Relaxed structures from a DFT study of CH2 adsorbed on Si-terminated NiSi2(111)

They can include metastable forms and reference structures, such as a clean host or a free molecule. Learned potentials proposed many of the starting structures, and made any amorphous part.

A slab (CH2Ni36Si72), relaxed in rev-vdW-DF2 with the first 54 atoms held:
111
Lattice="11.5344 0 0 -5.7672 9.9891 0 0 0 25" pbc="T T F"
Si 0 2.22 6
Si 3.845 2.22 6
Si 7.69 2.22 6
Si -1.922 5.55 6
Si 1.922 5.55 6
Si 5.767 5.55 6
Si -3.845 8.879 6
Si 0 8.879 6
Si 3.845 8.879 6
Ni 1.922 1.11 6.785
Ni 5.767 1.11 6.785
Ni 9.612 1.11 6.785
Ni 0 4.44 6.785
Ni 3.845 4.44 6.785
Ni 7.69 4.44 6.785
Ni -1.922 7.769 6.785
Ni 1.922 7.769 6.785
Ni 5.767 7.769 6.785
Si 0 0 7.57
Si 3.845 0 7.57
Si 7.69 0 7.57
Si -1.922 3.33 7.57
Si 1.922 3.33 7.57
Si 5.767 3.33 7.57
Si -3.845 6.659 7.57
Si 0 6.659 7.57
Si 3.845 6.659 7.57
Si 1.922 1.11 9.139
Si 5.767 1.11 9.139
Si 9.612 1.11 9.139
Si 0 4.44 9.139
Si 3.845 4.44 9.139
Si 7.69 4.44 9.139
Si -1.922 7.769 9.139
Si 1.922 7.769 9.139
Si 5.767 7.769 9.139
Ni 0 0 9.924
Ni 3.845 0 9.924
Ni 7.69 0 9.924
Ni -1.922 3.33 9.924
Ni 1.922 3.33 9.924
Ni 5.767 3.33 9.924
Ni -3.845 6.659 9.924
Ni 0 6.659 9.924
Ni 3.845 6.659 9.924
Si 0 2.22 10.709
Si 3.845 2.22 10.709
Si 7.69 2.22 10.709
Si -1.922 5.55 10.709
Si 1.922 5.55 10.709
Si 5.767 5.55 10.709
Si -3.845 8.879 10.709
Si 0 8.879 10.709
Si 3.845 8.879 10.709
Si -1.891 3.312 12.27
Si 1.957 3.311 12.266
Si 5.804 3.318 12.275
Si -3.815 6.645 12.274
Si 0.032 6.644 12.267
Si 3.881 6.645 12.276
Si -5.733 9.968 12.275
Si -1.896 9.97 12.275
Si 1.961 9.972 12.276
Ni 1.95 5.527 13.044
Ni 0.037 2.203 13.054
Ni 3.883 2.203 13.057
Ni 7.727 2.202 13.07
Ni -1.887 5.532 13.055
Ni 5.804 5.54 13.075
Ni -3.818 8.857 13.082
Ni 0.035 8.862 13.057
Ni 3.889 8.859 13.076
Si 1.962 1.095 13.846
Si 0.031 4.417 13.844
Si 3.882 4.423 13.838
Si -1.882 7.75 13.847
Si 1.96 7.749 13.837
Si 5.805 1.091 13.855
Si 9.655 1.088 13.859
Si 7.726 4.426 13.857
Si 5.807 7.75 13.919
Si 0.058 2.188 15.428
Si 3.917 2.211 15.437
Si -1.867 5.527 15.428
Si 1.921 5.49 15.407
Si 0.079 8.857 15.438
Si 7.745 2.192 15.453
Si 5.818 5.538 15.456
Si 3.913 8.842 15.458
Si -3.788 8.855 15.464
Ni 1.998 1.102 16.146
Ni 3.886 4.436 16.136
Ni 1.991 7.717 16.134
Ni -1.842 7.75 16.147
Ni 5.834 1.089 16.162
Ni 9.671 1.073 16.163
Ni 0.024 4.393 16.157
Ni 7.739 4.422 16.161
Ni 5.854 7.759 16.269
Si 0.082 0.028 16.908
Si -1.883 3.295 16.868
Si 1.982 3.327 16.886
Si 5.806 3.314 16.915
Si -3.729 6.629 16.904
Si 0.077 6.625 16.888
Si 1.977 9.94 16.915
Si -1.852 9.971 16.87
Si 3.835 6.593 16.954
C 5.013 7.281 18.156
H 5.631 6.59 18.742
H 4.718 8.166 18.733

A slab (CH2Ni36Si72), relaxed in rev-vdW-DF2 with the first 54 atoms held:
111
Lattice="11.5344 0 0 -5.7672 9.9891 0 0 0 25" pbc="T T F"
Si 0 2.22 6
Si 3.845 2.22 6
Si 7.69 2.22 6
Si -1.922 5.55 6
Si 1.922 5.55 6
Si 5.767 5.55 6
Si -3.845 8.879 6
Si 0 8.879 6
Si 3.845 8.879 6
Ni 1.922 1.11 6.785
Ni 5.767 1.11 6.785
Ni 9.612 1.11 6.785
Ni 0 4.44 6.785
Ni 3.845 4.44 6.785
Ni 7.69 4.44 6.785
Ni -1.922 7.769 6.785
Ni 1.922 7.769 6.785
Ni 5.767 7.769 6.785
Si 0 0 7.57
Si 3.845 0 7.57
Si 7.69 0 7.57
Si -1.922 3.33 7.57
Si 1.922 3.33 7.57
Si 5.767 3.33 7.57
Si -3.845 6.659 7.57
Si 0 6.659 7.57
Si 3.845 6.659 7.57
Si 1.922 1.11 9.139
Si 5.767 1.11 9.139
Si 9.612 1.11 9.139
Si 0 4.44 9.139
Si 3.845 4.44 9.139
Si 7.69 4.44 9.139
Si -1.922 7.769 9.139
Si 1.922 7.769 9.139
Si 5.767 7.769 9.139
Ni 0 0 9.924
Ni 3.845 0 9.924
Ni 7.69 0 9.924
Ni -1.922 3.33 9.924
Ni 1.922 3.33 9.924
Ni 5.767 3.33 9.924
Ni -3.845 6.659 9.924
Ni 0 6.659 9.924
Ni 3.845 6.659 9.924
Si 0 2.22 10.709
Si 3.845 2.22 10.709
Si 7.69 2.22 10.709
Si -1.922 5.55 10.709
Si 1.922 5.55 10.709
Si 5.767 5.55 10.709
Si -3.845 8.879 10.709
Si 0 8.879 10.709
Si 3.845 8.879 10.709
Si -1.892 3.316 12.275
Si 1.952 3.31 12.267
Si 5.801 3.309 12.266
Si -3.809 6.64 12.275
Si 0.027 6.641 12.274
Si 3.876 6.641 12.27
Si -5.733 9.964 12.276
Si -1.892 9.964 12.276
Si 1.951 9.963 12.275
Ni 3.878 2.206 13.044
Ni 0.032 2.197 13.057
Ni 7.723 2.195 13.057
Ni -1.889 5.537 13.082
Ni 1.956 5.527 13.055
Ni 5.801 5.526 13.054
Ni -3.806 8.851 13.075
Ni 0.027 8.852 13.075
Ni 3.878 8.855 13.071
Si 1.959 1.087 13.837
Si 5.801 1.086 13.839
Si 0.037 4.414 13.847
Si 3.88 4.423 13.843
Si 7.722 4.413 13.847
Si 9.647 1.087 13.855
Si -1.886 7.744 13.92
Si 1.953 7.744 13.858
Si 5.808 7.742 13.859
Si 0.058 2.163 15.438
Si 3.895 2.25 15.407
Si 7.733 2.162 15.437
Si 1.968 5.512 15.428
Si 5.823 5.515 15.427
Si -1.874 5.512 15.464
Si -3.779 8.838 15.457
Si 0.035 8.84 15.457
Si 3.896 8.844 15.454
Ni 2.002 1.076 16.133
Ni 5.791 1.076 16.137
Ni 0.056 4.38 16.147
Ni 7.733 4.378 16.146
Ni 9.663 1.062 16.162
Ni 3.896 4.442 16.157
Ni 1.962 7.735 16.161
Ni 5.828 7.736 16.164
Ni -1.872 7.699 16.27
Si -1.873 3.277 16.87
Si 1.99 3.279 16.888
Si 5.798 3.279 16.886
Si 0.084 6.575 16.904
Si 3.894 6.642 16.868
Si 7.706 6.573 16.909
Si -5.698 9.966 16.915
Si 1.955 9.963 16.915
Si 3.896 0.041 16.954
C -1.882 8.667 18.156
H -2.797 8.481 18.732
H -0.975 8.475 18.743
